Relaxed structures: C2/m As2Te3(001) on F-43m AlP(100)

3 cells of As2Te3(001) on 6 of AlP(100), with [1-10] along [01-1]; the film is strained by +3.5% and −2.1% in the plane and −0.5% along its normal. The learned potential PET-MAD placed the film on the substrate, for up to three pairs of terminations. DFT then relaxed up to 6 Å on each side of the interface, with the rest of the substrate held and the rest of the film rigid, and the same atoms of each slab alone.

The strained slab of C2/m As2Te3(001) alone (36 As and 54 Te atoms), relaxed in r2SCAN+rVV10:
90
Lattice="0 7.7267 0 -11.59 -3.8633 0 0 0 43.2" pbc="T T F"
As -3.339 1.151 7.437
As -7.202 2.44 7.438
As -11.065 3.726 7.437
Te -4.083 -1.183 8.284
Te -7.947 0.106 8.284
Te -0.22 5.256 8.285
Te -1.075 1.5 8.894
Te -4.937 2.789 8.894
Te -8.802 4.076 8.895
As -5.725 0.211 10.223
As -9.588 1.499 10.224
As -1.861 6.649 10.224
Te -10.327 -0.868 11.37
Te -2.6 4.283 11.37
Te -6.463 5.571 11.369
Te -3.472 0.552 11.927
Te -7.335 1.839 11.927
Te -11.198 3.127 11.927
As -8.066 -0.566 13.067
As -0.339 4.585 13.067
As -4.203 5.873 13.067
Te -1.106 2.094 14.528
Te -4.97 3.382 14.528
Te -8.833 4.67 14.528
Te -5.856 -0.347 14.988
Te -9.719 0.941 14.988
Te -1.992 6.092 14.988
As -10.433 -1.385 16.014
As -2.706 3.767 16.014
As -6.569 5.054 16.014
As -3.542 0.312 17.25
As -7.406 1.6 17.25
As -11.269 2.888 17.25
Te -8.126 -0.719 18.285
Te -0.399 4.432 18.285
Te -4.262 5.72 18.285
Te -1.279 0.704 18.735
Te -5.142 1.991 18.735
Te -9.006 3.279 18.735
As -5.907 -0.499 20.196
As -9.771 0.789 20.196
As -2.044 5.94 20.196
Te -10.512 -1.633 21.294
Te -2.785 3.518 21.294
Te -6.649 4.806 21.294
Te -3.676 -0.218 21.909
Te -7.54 1.07 21.909
Te -11.403 2.357 21.909
As -8.28 -1.349 23.006
As -0.553 3.802 23.006
As -4.416 5.09 23.006
Te -1.32 1.311 24.467
Te -5.183 2.599 24.467
Te -9.046 3.887 24.467
Te -6.069 -1.129 24.927
Te -9.932 0.158 24.927
Te -2.206 5.31 24.927
As -10.646 -2.167 25.953
As -2.92 2.984 25.953
As -6.783 4.272 25.953
As -3.756 -0.47 27.189
As -7.619 0.818 27.189
As -11.483 2.105 27.189
Te -8.339 -1.502 28.224
Te -0.613 3.649 28.224
Te -4.476 4.937 28.224
Te -1.493 -0.079 28.674
Te -5.356 1.208 28.674
Te -9.219 2.496 28.674
As -6.121 -1.281 30.135
As -9.984 0.006 30.135
As -2.257 5.158 30.135
Te -10.697 -2.421 31.244
Te -2.97 2.73 31.244
Te -6.834 4.018 31.244
Te -3.882 -0.997 31.863
Te -7.745 0.291 31.863
Te -0.018 5.442 31.863
As -8.473 -2.103 32.974
As -0.746 3.048 32.974
As -4.609 4.336 32.974
Te -1.521 0.456 34.368
Te -5.384 1.744 34.368
Te -9.248 3.032 34.368
Te -6.241 -1.99 34.921
Te -10.104 -0.703 34.921
Te -2.377 4.449 34.921
As -10.852 -3.031 35.784
As -3.125 2.12 35.784
As -6.989 3.408 35.784

The interface (42 Al, 36 As, 42 P and 54 Te atoms), relaxed in r2SCAN+rVV10:
174
Lattice="0 7.7267 0 -11.59 -3.8633 0 0 0 64" pbc="T T F"
P -5.793 -0.013 7.747
P -9.656 3.85 7.747
P -1.929 3.85 7.747
Al -7.234 -0.001 9.438
Al -4.359 0.002 9.443
Al -11.097 3.862 9.438
Al -8.222 3.865 9.443
Al -3.37 3.862 9.438
Al -0.495 3.865 9.443
P -11.588 -1.932 10.711
P -7.73 -1.93 10.713
P -7.725 1.931 10.711
P -3.867 1.934 10.713
P -3.861 5.794 10.711
P -0.004 5.797 10.713
Al -9.658 -1.901 12.094
Al -9.657 1.899 12.089
Al -1.93 1.899 12.089
Al -5.795 1.963 12.094
Al -5.793 5.763 12.089
Al -1.932 5.826 12.094
P -5.794 -0.003 13.43
P -9.658 3.861 13.43
P -1.931 3.861 13.43
P -9.659 0 13.469
P -1.932 0 13.469
P -5.795 3.864 13.469
Al -7.727 0 14.811
Al -3.863 0 14.811
Al 0 0 14.811
Al -7.727 3.863 14.811
Al -3.863 3.863 14.811
Al 0 3.863 14.811
P -7.727 -1.932 16.176
P -7.727 1.932 16.176
P -3.863 1.932 16.176
P 0 1.932 16.176
P -3.863 5.795 16.176
P 0 5.795 16.176
Al -9.658 -1.932 17.542
Al -5.795 -1.932 17.542
Al -9.658 1.932 17.542
Al -5.795 1.932 17.542
Al -1.932 1.932 17.542
Al -1.932 5.795 17.542
P -9.658 0 18.908
P -5.795 0 18.908
P -1.932 0 18.908
P -9.658 3.863 18.908
P -5.795 3.863 18.908
P -1.932 3.863 18.908
Al -7.727 0 20.274
Al -3.863 0 20.274
Al 0 0 20.274
Al -7.727 3.863 20.274
Al -3.863 3.863 20.274
Al 0 3.863 20.274
P -7.691 -1.94 21.631
P -7.799 1.939 21.615
P -3.839 1.949 21.648
P -0.01 1.926 21.618
P -3.879 5.79 21.665
P -0.026 5.79 21.671
Al -9.647 -2.022 22.925
Al -5.848 2.041 22.905
Al -1.894 1.967 23.05
Al -5.797 -1.927 23.067
Al -9.693 1.879 23.054
Al -1.964 5.813 23.059
P -5.813 0.141 24.229
P -9.737 -0.169 24.338
P -1.888 0.026 24.404
P -9.602 3.856 24.399
P -5.84 3.842 24.454
P -1.958 3.9 24.466
Al -7.747 0.03 25.544
Al -3.89 0.622 25.617
Al -3.888 3.374 25.816
Al -7.747 3.505 25.85
Al -0.034 3.554 25.815
Al -11.512 3.867 25.779
P -4.22 6.173 26.599
P -8.455 1.604 27.096
As -10.82 1.766 27.054
P -0.576 1.733 27.183
As -6.38 -1.191 27.328
As -2.539 6.231 28.179
Te -7.146 4.332 28.311
Te -10.369 -1.605 28.832
Te -2.853 3.707 28.844
Te -6.363 0.813 28.989
Te -11.144 2.279 29.565
Te -3.712 0.033 29.986
As -0.377 3.679 30.479
As -8.176 -1.581 31.145
As -4.322 5.011 31.112
Te -5.16 2.544 32.059
Te -8.986 3.779 32.064
Te -1.261 1.164 32.158
Te -9.833 -0.041 32.528
Te -6.066 -1.238 32.79
Te -2.257 5.249 32.761
As -10.635 -2.413 33.798
As -2.909 2.738 33.798
As -6.772 4.026 33.798
Te -3.676 0.247 35.258
Te -7.539 1.535 35.258
Te -11.402 2.823 35.258
Te -8.425 -2.193 35.718
Te -0.698 2.958 35.718
Te -4.561 4.246 35.718
As -1.412 0.632 36.744
As -5.275 1.92 36.744
As -9.139 3.208 36.744
As -6.112 -1.534 37.98
As -9.975 -0.246 37.98
As -2.248 4.905 37.98
Te -10.695 -2.566 39.016
Te -2.968 2.586 39.016
Te -6.832 3.873 39.016
Te -3.849 -1.143 39.465
Te -7.712 0.145 39.465
Te -11.575 1.432 39.465
As -8.477 -2.345 40.927
As -0.75 2.806 40.927
As -4.613 4.094 40.927
Te -1.491 0.383 42.024
Te -5.355 1.671 42.024
Te -9.218 2.959 42.024
Te -6.246 -2.065 42.639
Te -10.109 -0.777 42.639
Te -2.382 4.374 42.639
As -10.849 -3.196 43.737
As -3.122 1.956 43.737
As -6.986 3.243 43.737
Te -3.889 -0.535 45.197
Te -7.753 0.752 45.197
Te -0.026 5.904 45.197
Te -0.912 2.175 45.657
Te -4.775 3.463 45.657
Te -8.638 4.751 45.657
As -1.626 -0.151 46.683
As -5.489 1.137 46.683
As -9.352 2.425 46.683
As -10.189 -1.029 47.919
As -2.462 4.122 47.919
As -6.325 5.41 47.919
Te -10.909 -3.348 48.955
Te -3.182 1.803 48.955
Te -7.045 3.091 48.955
Te -7.925 -0.638 49.404
Te -0.199 4.513 49.404
Te -4.062 5.801 49.404
As -0.964 2.023 50.866
As -4.827 3.311 50.866
As -8.69 4.599 50.866
Te -1.676 -0.404 51.975
Te -5.54 0.884 51.975
Te -9.403 2.171 51.975
Te -10.314 -1.556 52.594
Te -2.588 3.595 52.594
Te -6.451 4.883 52.594
As -3.315 1.202 53.704
As -7.179 2.489 53.704
As -11.042 3.777 53.704
Te -7.954 -0.103 55.098
Te -0.227 5.048 55.098
Te -4.091 6.336 55.098
Te -1.083 1.314 55.652
Te -4.947 2.602 55.652
Te -8.81 3.89 55.652
As -5.695 0.274 56.514
As -9.558 1.561 56.514
As -1.831 6.713 56.514
